Relaxed structures from a DFT study of interstitial H in amorphous In-Ga-Zn oxide (In:Ga:Zn = 1:3:6)

They can include metastable forms and reference structures, such as a clean host or a free molecule. Learned potentials proposed many of the starting structures, and made any amorphous part.

A periodic cell (Ga21HIn7O84Zn42, charge +1), relaxed in r2SCAN:
155
Lattice="12.3624 0 0 0 12.3624 0 0 0 12.3624" pbc="T T T"
Zn 10.452 8.341 0.132
O 4.217 10.734 0.105
Zn 11.263 3.092 0.209
Ga 6.635 3.855 0.414
In 2.894 8.115 0.47
Ga 5.672 9.708 0.651
Zn 10.746 12.179 0.718
O 7.442 2.242 0.81
O 8.628 8.461 0.81
Ga 1.201 0.929 0.934
O 7.382 5.452 0.95
Zn 6.178 0.737 1.091
Zn 8.497 10.448 1.142
O 6.697 11.169 1.093
O 0.172 11.745 1.133
O 2.393 3.612 1.171
Zn 3.441 5.228 1.202
Zn 9.906 5.507 1.36
O 9.918 3.583 1.45
O 12.019 5.499 1.46
O 2.892 0.727 1.567
O 5.132 4.151 1.582
Ga 3.333 11.317 1.626
O 11.664 8.714 1.701
O 2.171 9.827 1.743
O 0.098 2.171 1.762
Ga 0.394 7.148 1.83
O 4.681 8.6 1.85
O 9.369 0.377 1.964
Ga 8.901 2.207 1.986
O 2.388 6.688 2.033
Ga 0.373 10.174 2.051
Zn 3.859 2.481 2.169
Zn 0.799 4.148 2.201
H 5.399 7.949 2.213
Ga 6.145 5.453 2.564
Zn 8.384 7.917 2.654
O 5.514 1.407 2.861
O 6.517 7.253 2.916
O 9.507 6.364 3.143
O 8.736 9.842 3.196
O 4.304 11.159 3.169
O 7.223 4.34 3.549
Ga 0.004 1.994 3.647
O 8.523 2.056 3.823
O 0.355 7.149 3.753
Zn 4.032 9.377 3.755
O 12.268 10.354 3.856
In 9.111 0.01 3.99
O 0.267 3.769 4.047
Zn 2.347 6.655 3.967
Zn 6.63 2.569 4.051
O 3.514 2.973 4.082
O 4.844 5.723 4.072
Ga 5.205 0.059 4.154
O 1.266 0.741 4.163
Zn 10.4 9.532 4.242
Ga 8.436 5.406 4.379
O 10.953 1.278 4.556
Zn 11.085 6.405 4.564
Zn 7.373 10.008 4.59
O 6.995 11.969 4.621
Zn 0.7 8.829 4.735
O 2.684 8.451 4.765
O 5.68 9.131 4.763
Ga 5.835 7.212 4.853
Ga 2.696 1.55 5.026
Ga 3.946 4.446 5.086
Zn 12.078 11.972 5.086
Zn 9.732 2.689 5.31
O 9.77 4.64 5.348
O 10.104 11.164 5.316
O 2.47 5.465 5.431
O 7.496 6.584 5.435
O 10.396 8.068 5.498
O 4.11 0.521 5.572
O 6.609 2.237 5.951
In 0.84 4.335 6.013
O 1.792 2.49 6.339
O 11.899 5.9 6.44
Zn 7.167 0.452 6.474
O 4.889 7.453 6.469
Zn 8.605 7.732 6.517
O 7.767 9.463 6.496
Ga 2.777 8.374 6.649
O 0.795 8.943 6.708
O 4.457 4.172 6.927
In 5.624 9.481 7.045
O 0.074 12.034 7.015
Zn 9.348 10.533 7.053
O 9.749 2.454 7.222
Zn 10.166 5.166 7.179
O 3.519 9.931 7.265
Ga 6.028 3.203 7.364
In 11.428 7.792 7.468
O 5.953 11.58 7.474
O 8.683 12.295 7.587
Zn 1.109 1.186 7.674
Zn 4.319 6.085 7.653
Ga 0.29 10.419 7.849
Zn 4.426 0.358 7.89
Zn 10.509 0.756 7.92
O 9.573 6.902 7.97
O 2.704 7.131 7.987
O 7.403 4.239 8.082
O 10.884 9.794 8.124
Zn 2.873 3.266 8.233
O 1.195 4.321 8.215
O 2.833 1.352 8.508
Ga 8.894 3.232 8.636
Zn 1.245 6.166 8.602
O 5.55 2.018 8.683
O 12.045 1.829 8.83
Zn 7.33 11.47 8.849
O 10.208 4.504 9.078
O 5.467 8.993 9.127
Zn 12.006 3.692 9.316
O 5.056 5.91 9.434
O 12.166 7.047 9.423
In 3.337 9.984 9.37
O 1.216 10.146 9.381
Zn 6.964 5.426 9.503
O 8.444 9.993 9.473
O 10.607 12.084 9.687
O 4.064 11.843 9.787
Zn 9.835 6.381 9.941
Zn 7.207 8.682 10.001
Ga 10.179 10.288 10.025
O 8.244 2.347 10.102
O 3.186 3.534 10.304
O 7.894 6.831 10.323
Ga 6.335 1.982 10.356
O 7 0.095 10.504
Zn 12.121 0.848 10.481
Zn 3.226 1.18 10.459
Zn 4.738 7.616 10.47
Zn 0.624 8.579 10.522
Ga 4.427 4.769 10.767
O 3.035 8.531 10.821
In 9.031 0.576 10.932
O 6.126 3.92 10.992
O 11.204 9.198 10.996
Zn 5.291 11.838 11.249
O 0.034 4.037 11.261
O 1.445 1.296 11.472
O 5.074 1.43 11.726
Zn 1.806 3.341 11.654
Zn 12.174 5.923 11.708
O 10.773 1.387 11.843
O 6.139 8.442 11.774
O 10.267 6.389 11.908
O 4.033 6.117 11.966
O 9.489 11.155 11.991
Zn 7.58 7.071 12.256
O 0.919 7.456 12.263

A periodic cell (Ga21HIn7O84Zn42, charge +1), relaxed in HSE06:
155
Lattice="12.3624 0 0 0 12.3624 0 0 0 12.3624" pbc="T T T"
Zn 10.472 8.324 0.123
O 4.213 10.736 0.109
Zn 11.265 3.078 0.207
Ga 6.624 3.857 0.417
In 2.876 8.123 0.474
Ga 5.651 9.702 0.656
Zn 10.724 12.199 0.729
O 7.451 2.266 0.836
O 8.644 8.442 0.798
Ga 1.199 0.911 0.935
O 7.384 5.443 0.944
Zn 6.205 0.744 1.102
Zn 8.477 10.414 1.123
O 6.689 11.154 1.075
O 0.155 11.743 1.123
O 2.4 3.616 1.177
Zn 3.443 5.236 1.211
Zn 9.935 5.499 1.333
O 12.047 5.498 1.449
O 9.94 3.579 1.464
O 2.883 0.711 1.572
O 5.135 4.17 1.595
Ga 3.332 11.308 1.631
O 11.682 8.703 1.695
O 2.157 9.833 1.731
O 0.11 2.16 1.763
Ga 0.408 7.145 1.827
O 4.662 8.599 1.852
O 9.358 0.395 1.98
Ga 8.903 2.227 2.006
O 2.398 6.706 2.043
Ga 0.362 10.177 2.038
Zn 3.859 2.478 2.173
Zn 0.802 4.138 2.205
H 5.376 7.949 2.21
Ga 6.168 5.447 2.575
Zn 8.379 7.893 2.647
O 5.521 1.402 2.867
O 6.504 7.248 2.888
O 9.558 6.36 3.101
O 8.708 9.813 3.2
O 4.301 11.15 3.17
O 7.265 4.324 3.524
Ga 0.015 1.986 3.644
O 0.367 7.152 3.747
O 8.533 2.057 3.842
Zn 4.04 9.373 3.78
O 12.245 10.362 3.838
In 9.094 0.021 3.987
O 0.279 3.755 4.046
Zn 2.349 6.688 3.987
Ga 5.198 0.056 4.146
Zn 6.641 2.568 4.065
O 3.532 2.959 4.091
O 4.909 5.702 4.124
O 1.269 0.737 4.167
Zn 10.368 9.545 4.239
Ga 8.515 5.37 4.314
O 10.959 1.277 4.541
Zn 11.105 6.417 4.575
Zn 7.346 10.003 4.604
O 6.989 11.967 4.615
Zn 0.662 8.836 4.709
O 2.671 8.473 4.813
O 5.666 9.091 4.779
Ga 5.921 7.185 4.87
Ga 2.696 1.547 5.025
Ga 3.965 4.432 5.089
Zn 12.063 11.975 5.081
Zn 9.762 2.682 5.322
O 9.832 4.635 5.327
O 7.633 6.61 5.312
O 10.078 11.18 5.299
O 2.481 5.437 5.389
O 10.444 8.086 5.503
O 4.101 0.507 5.557
O 6.586 2.227 5.962
In 0.854 4.34 5.993
O 1.775 2.492 6.317
Zn 7.136 0.43 6.478
O 11.938 5.914 6.461
Zn 8.616 7.731 6.505
O 7.773 9.458 6.501
O 5.265 7.367 6.594
Ga 2.603 8.51 6.689
O 0.736 9.022 6.698
O 4.446 4.158 6.934
Zn 9.333 10.546 7.046
O 0.029 12.057 7.02
In 5.633 9.423 7.078
O 9.735 2.461 7.234
Zn 10.194 5.175 7.17
O 3.539 9.93 7.299
Ga 6.016 3.193 7.373
In 11.406 7.817 7.484
O 5.941 11.541 7.477
Zn 4.332 6.114 7.619
O 8.666 12.298 7.59
Zn 1.082 1.213 7.66
Zn 4.423 0.337 7.888
Zn 10.493 0.761 7.927
O 2.704 7.138 7.861
Ga 0.232 10.468 7.888
O 9.578 6.898 7.963
O 7.386 4.231 8.089
O 10.856 9.806 8.138
Zn 2.881 3.259 8.214
O 1.203 4.317 8.198
O 2.822 1.342 8.471
Zn 1.253 6.171 8.517
Ga 8.882 3.242 8.642
O 5.546 2.012 8.694
O 12.036 1.834 8.842
Zn 7.322 11.463 8.851
O 10.203 4.505 9.068
O 5.436 9.023 9.176
Zn 12.013 3.701 9.313
O 5 5.898 9.439
O 12.222 7.093 9.365
In 3.352 10.007 9.404
O 1.23 10.16 9.359
Zn 6.906 5.433 9.49
O 8.424 9.99 9.506
O 10.588 12.085 9.695
O 4.05 11.867 9.806
Zn 9.785 6.355 9.936
Zn 7.182 8.684 10.029
O 8.243 2.35 10.106
Ga 10.147 10.298 10.061
O 3.186 3.49 10.312
O 7.862 6.82 10.319
Zn 3.194 1.197 10.423
Ga 6.338 1.982 10.363
O 7.007 0.101 10.5
Zn 12.104 0.855 10.489
Zn 4.713 7.603 10.485
Zn 0.623 8.591 10.51
Ga 4.404 4.747 10.768
O 3.021 8.548 10.833
In 9.023 0.579 10.928
O 6.108 3.921 11
O 11.205 9.211 10.993
O 0.039 4.032 11.26
Zn 5.284 11.864 11.262
O 1.436 1.289 11.479
Zn 1.804 3.33 11.67
Zn 12.191 5.915 11.716
O 5.119 1.435 11.76
O 10.752 1.386 11.841
O 6.122 8.426 11.797
O 10.285 6.38 11.879
O 3.991 6.097 11.951
O 9.479 11.166 11.994
Zn 7.565 7.064 12.259
O 0.923 7.455 12.264

A periodic cell (Ga21HIn7O84Zn42, charge +1), relaxed in r2SCAN:
155
Lattice="12.3624 0 0 0 12.3624 0 0 0 12.3624" pbc="T T T"
Zn 10.564 8.304 0.059
O 4.295 10.883 0.177
Zn 11.268 3.112 0.258
Ga 6.58 3.809 0.409
In 2.878 8.134 0.52
Ga 5.602 9.648 0.723
O 7.398 2.199 0.829
O 8.735 8.336 0.763
Zn 10.599 12.214 0.792
O 7.336 5.425 0.921
Ga 1.13 0.87 0.983
O 2.429 3.577 1.136
Zn 8.545 10.263 1.111
Zn 3.462 5.221 1.18
O 6.769 10.957 1.296
O 12.358 11.798 1.293
Zn 9.959 5.552 1.368
Zn 6.662 0.47 1.534
O 9.892 3.634 1.45
O 12.035 5.483 1.486
O 2.843 0.738 1.573
O 5.123 4.136 1.587
O 2.077 9.922 1.647
O 11.644 8.688 1.724
Ga 3.325 11.332 1.684
O 0.101 2.206 1.767
O 4.519 8.578 1.755
Ga 0.392 7.138 1.888
O 9.118 0.405 1.961
Ga 8.865 2.299 2.013
O 2.34 6.6 2.033
Ga 0.31 10.173 2.074
Zn 3.898 2.447 2.159
Zn 0.887 4.17 2.204
Ga 6.173 5.511 2.532
Zn 8.519 7.894 2.651
O 5.561 1.352 2.92
O 6.764 7.197 3.04
O 9.594 6.328 3.186
O 8.844 9.806 3.179
O 4.239 11.154 3.255
O 7.207 4.359 3.565
Zn 4.18 9.241 3.574
Ga 0.038 2.05 3.659
O 8.532 2.108 3.846
O 0.38 7.187 3.802
Zn 2.4 6.67 3.942
O 12.28 10.352 3.897
In 9.102 0.058 4.019
O 4.83 5.813 3.968
Zn 6.622 2.598 4.085
O 3.564 2.999 4.068
O 0.343 3.814 4.063
Ga 5.185 0.018 4.23
O 1.288 0.803 4.219
Zn 10.442 9.531 4.3
Ga 8.424 5.44 4.398
O 10.957 1.306 4.495
Zn 7.447 9.985 4.522
Zn 11.12 6.416 4.601
O 7 11.941 4.641
O 2.739 8.476 4.688
O 5.749 9.151 4.739
Ga 5.928 7.229 4.8
Zn 0.783 8.87 4.79
Ga 4.016 4.512 5.018
Zn 12.062 11.996 5.042
Ga 2.738 1.612 5.052
Zn 9.754 2.737 5.306
O 10.08 11.193 5.322
O 9.777 4.678 5.383
O 2.545 5.529 5.449
O 4.13 0.574 5.642
O 7.499 6.526 5.574
O 10.423 8.075 5.559
O 6.682 2.212 5.962
In 0.927 4.406 6.038
O 1.854 2.567 6.373
O 4.889 7.477 6.393
Zn 7.168 0.427 6.5
O 11.955 5.927 6.482
Ga 3.014 8.317 6.519
O 7.821 9.463 6.482
Zn 8.646 7.719 6.559
O 4.622 4.292 6.782
O 0.825 9.05 6.757
In 5.715 9.513 6.994
O 12.274 12.111 6.987
Zn 9.369 10.544 7.079
O 9.774 2.424 7.198
Zn 10.206 5.23 7.192
O 3.606 9.937 7.151
Ga 6.052 3.24 7.299
Zn 0.951 1.28 7.527
In 11.505 7.855 7.504
O 5.953 11.596 7.535
Zn 4.383 6.087 7.614
O 8.653 12.275 7.636
Ga 0.314 10.526 7.845
Zn 4.381 0.357 7.905
Zn 10.483 0.727 7.908
O 9.654 6.954 8.038
O 2.804 7.236 7.992
O 7.426 4.232 8.087
O 10.924 9.862 8.189
O 1.258 4.353 8.285
O 2.64 1.155 8.47
Zn 2.759 3.078 8.504
O 5.423 2.1 8.615
Ga 8.931 3.235 8.591
Zn 1.374 6.213 8.598
O 12.024 1.878 8.861
Zn 7.314 11.478 8.925
O 10.223 4.513 9.07
O 5.483 8.909 9.073
In 3.428 9.807 9.219
Zn 12.026 3.746 9.334
O 5.059 5.935 9.416
O 12.342 7.181 9.398
O 1.357 10.633 9.353
Zn 6.967 5.427 9.496
O 8.45 10.009 9.533
O 10.499 12.148 9.726
O 4.005 11.711 9.76
Zn 2.216 0.062 10.038
O 8.227 2.337 10.028
Zn 9.8 6.359 9.965
Zn 7.207 8.682 10.015
Ga 10.203 10.324 10.061
Ga 6.333 2.07 10.217
O 7.883 6.827 10.341
O 3.223 3.525 10.383
O 6.866 0.179 10.546
Zn 11.909 0.935 10.527
Zn 4.714 7.613 10.532
Zn 0.74 8.588 10.601
Ga 4.433 4.812 10.745
O 2.906 8.559 10.797
In 8.912 0.587 10.988
O 6.149 3.964 10.959
O 11.357 9.343 11.038
H 4.212 2.113 11.297
O 0.08 3.972 11.293
Zn 5.089 12.059 11.284
O 1.295 1.117 11.473
O 5.019 1.669 11.617
Zn 1.829 3.16 11.657
Zn 12.273 5.859 11.762
O 6.127 8.47 11.758
O 10.617 1.43 11.933
O 4.029 6.148 11.94
O 10.372 6.362 11.857
O 9.437 11.15 12.003
Zn 7.511 7.064 12.273
O 0.923 7.442 12.318

A periodic cell (Ga21HIn7O84Zn42, charge +1), relaxed in HSE06:
155
Lattice="12.3624 0 0 0 12.3624 0 0 0 12.3624" pbc="T T T"
Zn 10.573 8.302 0.06
O 4.303 10.904 0.171
Zn 11.262 3.095 0.259
Ga 6.571 3.814 0.415
In 2.866 8.153 0.511
Ga 5.593 9.656 0.706
O 8.743 8.323 0.764
Zn 10.576 12.23 0.812
O 7.392 2.219 0.853
O 7.321 5.427 0.92
Ga 1.123 0.856 0.988
O 2.425 3.587 1.146
Zn 8.529 10.243 1.11
Zn 3.455 5.232 1.178
O 6.762 10.949 1.295
O 12.338 11.803 1.31
Zn 9.978 5.55 1.376
O 9.898 3.635 1.454
O 12.049 5.495 1.495
Zn 6.7 0.464 1.566
O 2.835 0.734 1.574
O 5.118 4.147 1.59
O 2.071 9.943 1.625
O 4.498 8.604 1.734
O 11.667 8.69 1.716
Ga 3.334 11.335 1.678
O 0.106 2.199 1.771
Ga 0.406 7.147 1.889
O 9.092 0.426 1.983
Ga 8.854 2.324 2.029
O 2.341 6.624 2.028
Ga 0.314 10.181 2.077
Zn 3.894 2.451 2.166
Zn 0.878 4.162 2.211
Ga 6.18 5.506 2.537
Zn 8.509 7.882 2.649
O 5.571 1.349 2.929
O 6.75 7.196 3.033
O 9.597 6.325 3.189
O 8.835 9.781 3.183
O 4.24 11.16 3.25
O 7.22 4.359 3.562
Zn 4.194 9.25 3.57
Ga 0.044 2.042 3.66
O 0.386 7.201 3.801
O 8.546 2.125 3.863
Zn 2.39 6.679 3.941
O 12.284 10.346 3.897
In 9.101 0.087 4.03
O 4.846 5.806 3.978
Zn 6.63 2.598 4.095
O 3.573 2.988 4.079
O 0.342 3.801 4.068
Ga 5.182 0.022 4.227
O 1.291 0.802 4.219
Zn 10.44 9.54 4.29
Ga 8.437 5.433 4.396
O 10.961 1.308 4.492
Zn 7.443 9.994 4.526
Zn 11.129 6.428 4.607
O 7.003 11.948 4.634
O 2.755 8.472 4.695
O 5.751 9.142 4.746
Ga 5.941 7.224 4.797
Zn 0.803 8.879 4.804
Ga 4.023 4.508 5.014
Zn 12.064 11.996 5.038
Ga 2.735 1.611 5.056
Zn 9.774 2.746 5.323
O 10.066 11.204 5.3
O 9.786 4.686 5.389
O 2.542 5.505 5.42
O 4.123 0.568 5.633
O 7.512 6.526 5.557
O 10.428 8.083 5.557
O 6.678 2.208 5.969
In 0.934 4.4 6.029
O 1.831 2.559 6.362
O 4.917 7.472 6.399
Zn 7.154 0.419 6.501
O 11.976 5.923 6.488
Zn 8.651 7.717 6.547
Ga 3.068 8.288 6.508
O 7.815 9.457 6.488
O 4.644 4.295 6.766
O 0.799 9.058 6.76
In 5.723 9.51 7
O 12.269 12.107 6.985
Zn 9.363 10.551 7.06
O 9.775 2.427 7.214
Zn 10.225 5.24 7.198
O 3.616 9.908 7.159
Ga 6.057 3.239 7.301
Zn 0.939 1.28 7.528
In 11.497 7.87 7.492
O 5.948 11.584 7.534
Zn 4.402 6.074 7.614
O 8.65 12.274 7.628
Ga 0.306 10.525 7.841
Zn 4.381 0.361 7.912
Zn 10.478 0.726 7.918
O 2.805 7.194 7.948
O 9.665 6.961 8.029
O 7.425 4.222 8.1
O 10.912 9.873 8.184
O 1.244 4.343 8.279
O 2.631 1.158 8.47
Zn 2.727 3.071 8.54
O 5.439 2.097 8.614
Ga 8.931 3.236 8.601
Zn 1.349 6.212 8.55
O 12.022 1.868 8.876
Zn 7.317 11.481 8.92
O 10.221 4.512 9.071
O 5.48 8.909 9.068
In 3.429 9.809 9.216
Zn 12.02 3.737 9.344
O 1.358 10.632 9.339
O 5.058 5.929 9.423
O 12.345 7.2 9.361
Zn 6.959 5.416 9.513
O 8.44 10.014 9.552
O 3.996 11.705 9.748
O 10.482 12.145 9.735
Zn 2.205 0.051 10.029
O 8.236 2.329 10.035
Zn 9.802 6.359 9.962
Zn 7.202 8.675 10.012
Ga 10.197 10.319 10.04
Ga 6.347 2.071 10.213
O 7.888 6.822 10.337
O 3.227 3.52 10.402
O 6.873 0.184 10.543
Zn 11.894 0.931 10.541
Zn 4.709 7.612 10.535
Zn 0.722 8.579 10.593
Ga 4.433 4.81 10.75
O 2.916 8.571 10.793
In 8.908 0.571 10.989
O 6.147 3.965 10.967
O 11.339 9.344 11.025
H 4.228 2.142 11.258
O 0.083 3.963 11.302
Zn 5.078 12.078 11.264
O 1.286 1.101 11.482
O 5.018 1.681 11.587
Zn 1.83 3.147 11.674
Zn 12.275 5.847 11.787
O 6.126 8.47 11.757
O 10.597 1.425 11.935
O 4.017 6.143 11.933
O 10.383 6.362 11.856
O 9.426 11.163 12.027
Zn 7.515 7.064 12.268
O 0.932 7.444 12.308

A periodic cell (Ga21HIn7O84Zn42, charge -1), relaxed in r2SCAN:
155
Lattice="12.3624 0 0 0 12.3624 0 0 0 12.3624" pbc="T T T"
Zn 10.45 8.371 0.096
Zn 11.29 3.033 0.189
O 4.24 10.872 0.155
Ga 6.62 3.821 0.447
In 2.934 8.156 0.518
Ga 5.631 9.737 0.719
Zn 10.732 12.216 0.724
O 7.52 2.271 0.894
O 7.36 5.458 0.947
O 8.674 8.437 0.861
Ga 1.214 0.986 1.009
Zn 6.274 0.702 1.152
O 2.425 3.653 1.191
Zn 3.491 5.253 1.23
Zn 8.48 10.405 1.214
O 0.154 11.813 1.163
O 6.705 11.134 1.29
Zn 9.956 5.521 1.377
O 9.984 3.603 1.464
O 12.043 5.527 1.462
O 5.155 4.142 1.631
O 11.672 8.739 1.649
O 2.884 0.745 1.684
O 4.601 8.6 1.746
O 2.116 9.88 1.716
Ga 3.324 11.329 1.69
O 0.08 2.22 1.807
Ga 0.404 7.182 1.812
O 2.345 6.67 2.014
Ga 0.342 10.218 2.025
O 9.462 0.46 2.051
Ga 8.95 2.27 2.07
Zn 3.892 2.489 2.17
Zn 0.825 4.172 2.196
Ga 6.179 5.5 2.563
Zn 8.485 7.919 2.705
O 5.522 1.4 2.899
O 6.751 7.172 3.117
O 9.565 6.33 3.191
O 8.803 9.866 3.232
O 4.259 11.114 3.243
O 7.23 4.343 3.562
Zn 4.17 9.201 3.558
Ga 12.332 2.059 3.687
O 0.347 7.191 3.732
O 12.271 10.364 3.839
O 8.5 2.064 3.888
Zn 2.342 6.635 3.93
In 9.114 0.031 4.043
O 4.833 5.748 4.049
O 1.243 0.793 4.146
Zn 6.598 2.595 4.072
O 3.513 3.009 4.093
O 0.255 3.838 4.051
Ga 5.173 0.036 4.156
Zn 10.451 9.547 4.296
Ga 8.395 5.452 4.419
Zn 7.372 9.999 4.54
Zn 11.1 6.411 4.558
O 6.977 11.957 4.628
O 10.956 1.342 4.653
O 2.753 8.423 4.684
Zn 0.814 8.874 4.66
O 5.705 9.112 4.775
Ga 5.879 7.189 4.866
Ga 2.69 1.574 5.013
Ga 3.953 4.482 5.097
Zn 12.121 11.991 5.072
O 10.161 11.201 5.338
Zn 9.678 2.722 5.357
O 9.716 4.648 5.391
O 2.465 5.5 5.437
O 10.353 8.063 5.508
O 4.097 0.553 5.573
O 7.454 6.489 5.628
O 6.558 2.275 5.983
In 0.844 4.36 6.023
O 1.761 2.507 6.313
O 11.86 5.887 6.414
O 4.834 7.433 6.443
Zn 7.042 0.467 6.458
O 7.77 9.478 6.464
Zn 8.593 7.739 6.55
Ga 2.884 8.243 6.558
O 0.824 8.825 6.614
O 4.452 4.217 6.934
O 0.364 11.899 6.906
In 5.63 9.513 6.985
Zn 9.345 10.543 7.025
Zn 10.133 5.169 7.207
O 3.522 9.855 7.186
O 9.59 2.511 7.263
Ga 5.975 3.221 7.407
In 11.458 7.767 7.429
O 5.86 11.612 7.502
O 8.584 12.282 7.499
Zn 0.963 1.233 7.575
Zn 4.367 6.086 7.717
Ga 0.434 10.316 7.754
Zn 4.346 0.39 7.989
Zn 10.263 0.847 7.997
O 9.592 6.929 7.995
O 2.719 7.1 8.006
O 10.955 9.82 8.056
O 1.103 4.296 8.209
O 7.337 4.256 8.15
Zn 2.789 3.238 8.397
O 2.679 1.324 8.507
O 5.453 2.054 8.737
Ga 8.822 3.279 8.722
Zn 1.28 6.132 8.66
O 11.899 1.802 8.776
Zn 7.285 11.479 8.841
O 10.166 4.515 9.119
O 5.52 8.982 9.06
O 1.3 9.785 9.245
In 3.413 9.767 9.28
Zn 11.957 3.65 9.36
O 12.124 6.978 9.408
O 8.448 9.981 9.352
O 5.144 6.017 9.474
Zn 7.019 5.484 9.555
O 10.333 12.095 9.648
Ga 10.194 10.26 9.85
O 3.846 11.734 9.769
Zn 9.905 6.42 9.961
Zn 7.242 8.704 9.991
O 8.186 2.325 10.148
H 0.759 11.859 10.135
Zn 2.219 0.359 10.156
O 3.083 3.915 10.232
Zn 12.004 0.681 10.408
Ga 6.282 2.012 10.401
O 7.954 6.874 10.376
O 6.871 0.063 10.476
Zn 0.569 8.506 10.524
Zn 4.874 7.649 10.611
Ga 4.476 4.879 10.791
O 3.176 8.516 10.883
O 11.16 9.228 10.933
In 8.891 0.53 11.032
O 6.129 3.962 11.012
Zn 5.008 12.087 11.242
O 0.047 4.023 11.266
O 1.44 1.459 11.612
Zn 1.907 3.342 11.638
Zn 12.213 5.886 11.74
O 10.738 1.365 11.776
O 6.246 8.569 11.772
O 5.283 1.53 11.947
O 10.316 6.411 11.926
O 4.19 6.168 12.062
O 9.43 11.171 12.098
O 0.948 7.467 12.222
Zn 7.561 7.107 12.31

A periodic cell (Ga21HIn7O84Zn42, charge -1), relaxed in HSE06:
155
Lattice="12.3624 0 0 0 12.3624 0 0 0 12.3624" pbc="T T T"
Zn 10.459 8.374 0.092
Zn 11.278 3.023 0.18
O 4.244 10.887 0.152
Ga 6.605 3.827 0.455
In 2.919 8.171 0.516
Ga 5.617 9.737 0.706
Zn 10.714 12.24 0.747
O 7.51 2.293 0.923
O 7.337 5.462 0.947
O 8.682 8.425 0.855
Ga 1.204 0.978 1.018
Zn 6.283 0.707 1.162
O 2.417 3.661 1.197
Zn 3.479 5.262 1.225
Zn 8.462 10.386 1.216
O 0.137 11.817 1.178
O 6.695 11.127 1.275
Zn 9.974 5.521 1.382
O 9.984 3.606 1.457
O 12.052 5.537 1.467
O 5.144 4.155 1.635
O 11.691 8.74 1.641
O 2.874 0.743 1.684
O 4.58 8.617 1.734
O 2.112 9.896 1.699
Ga 3.329 11.334 1.683
O 0.078 2.216 1.816
Ga 0.414 7.187 1.812
O 2.343 6.687 2.01
Ga 0.344 10.223 2.024
O 9.457 0.489 2.077
Ga 8.944 2.292 2.082
Zn 3.883 2.497 2.183
Zn 0.813 4.165 2.201
Ga 6.177 5.5 2.568
Zn 8.469 7.906 2.697
O 5.523 1.405 2.903
O 6.733 7.175 3.111
O 9.562 6.326 3.192
O 8.79 9.835 3.232
O 4.264 11.121 3.232
O 7.226 4.35 3.569
Zn 4.181 9.214 3.559
Ga 12.336 2.058 3.695
O 0.35 7.198 3.729
O 12.276 10.355 3.837
O 8.513 2.087 3.902
Zn 2.341 6.649 3.932
Ga 5.171 0.041 4.147
In 9.115 0.065 4.053
O 1.246 0.801 4.15
Zn 6.605 2.595 4.084
O 3.519 3.008 4.107
O 0.258 3.832 4.06
O 4.839 5.749 4.058
Zn 10.444 9.554 4.276
Ga 8.4 5.448 4.417
Zn 7.37 10.014 4.546
Zn 11.105 6.419 4.561
O 6.983 11.97 4.617
O 10.963 1.349 4.663
O 2.762 8.426 4.69
Zn 0.822 8.874 4.668
O 5.708 9.111 4.78
Ga 5.886 7.19 4.864
Ga 2.691 1.578 5.022
Ga 3.959 4.486 5.098
Zn 12.129 11.987 5.065
O 10.151 11.21 5.308
Zn 9.693 2.735 5.375
O 9.718 4.66 5.396
O 2.463 5.486 5.417
O 10.367 8.073 5.504
O 4.095 0.549 5.555
O 7.465 6.498 5.612
O 6.554 2.269 5.992
In 0.856 4.359 6.019
O 1.749 2.503 6.314
O 11.873 5.882 6.417
O 4.849 7.439 6.443
Zn 7.029 0.457 6.457
Zn 8.602 7.741 6.536
O 7.768 9.476 6.468
Ga 2.902 8.241 6.557
O 0.824 8.819 6.619
O 4.476 4.228 6.919
O 0.377 11.882 6.896
In 5.633 9.506 6.989
Zn 9.35 10.548 6.997
Zn 10.141 5.181 7.211
O 3.532 9.841 7.199
O 9.584 2.513 7.278
Ga 5.977 3.219 7.408
In 11.458 7.771 7.416
O 5.86 11.599 7.502
O 8.589 12.278 7.484
Zn 0.959 1.22 7.575
Zn 4.381 6.087 7.713
Ga 0.446 10.307 7.75
Zn 4.355 0.386 8.017
Zn 10.257 0.85 8.004
O 9.604 6.939 7.986
O 2.722 7.081 7.978
O 10.96 9.823 8.04
O 7.334 4.246 8.165
O 1.097 4.292 8.205
Zn 2.759 3.221 8.431
O 2.673 1.312 8.51
Zn 1.272 6.133 8.63
O 5.463 2.054 8.741
Ga 8.819 3.279 8.733
O 11.898 1.798 8.777
Zn 7.301 11.469 8.827
O 10.161 4.516 9.118
O 5.519 8.974 9.056
O 1.315 9.784 9.238
In 3.423 9.764 9.285
Zn 11.951 3.648 9.359
O 12.131 6.996 9.376
O 8.449 9.973 9.361
O 5.135 6.007 9.479
Zn 7.001 5.466 9.578
O 10.321 12.086 9.648
Ga 10.198 10.249 9.815
O 3.846 11.725 9.774
Zn 9.901 6.422 9.956
Zn 7.237 8.695 9.99
H 0.748 11.849 10.114
Zn 2.217 0.346 10.162
O 8.197 2.314 10.155
O 3.083 3.893 10.251
Zn 11.992 0.682 10.41
Ga 6.3 2.008 10.4
O 7.952 6.864 10.37
O 6.888 0.061 10.459
Zn 0.554 8.511 10.512
Zn 4.867 7.638 10.624
Ga 4.47 4.868 10.79
O 3.19 8.536 10.894
O 11.149 9.236 10.922
In 8.893 0.507 11.027
O 6.123 3.958 11.021
Zn 5.028 12.082 11.232
O 0.045 4.021 11.268
O 1.429 1.442 11.621
Zn 1.897 3.326 11.652
O 10.723 1.36 11.772
Zn 12.214 5.882 11.756
O 6.243 8.566 11.773
O 5.312 1.518 11.939
O 10.324 6.412 11.922
O 4.171 6.157 12.048
O 9.42 11.189 12.132
O 0.952 7.47 12.216
Zn 7.565 7.106 12.304
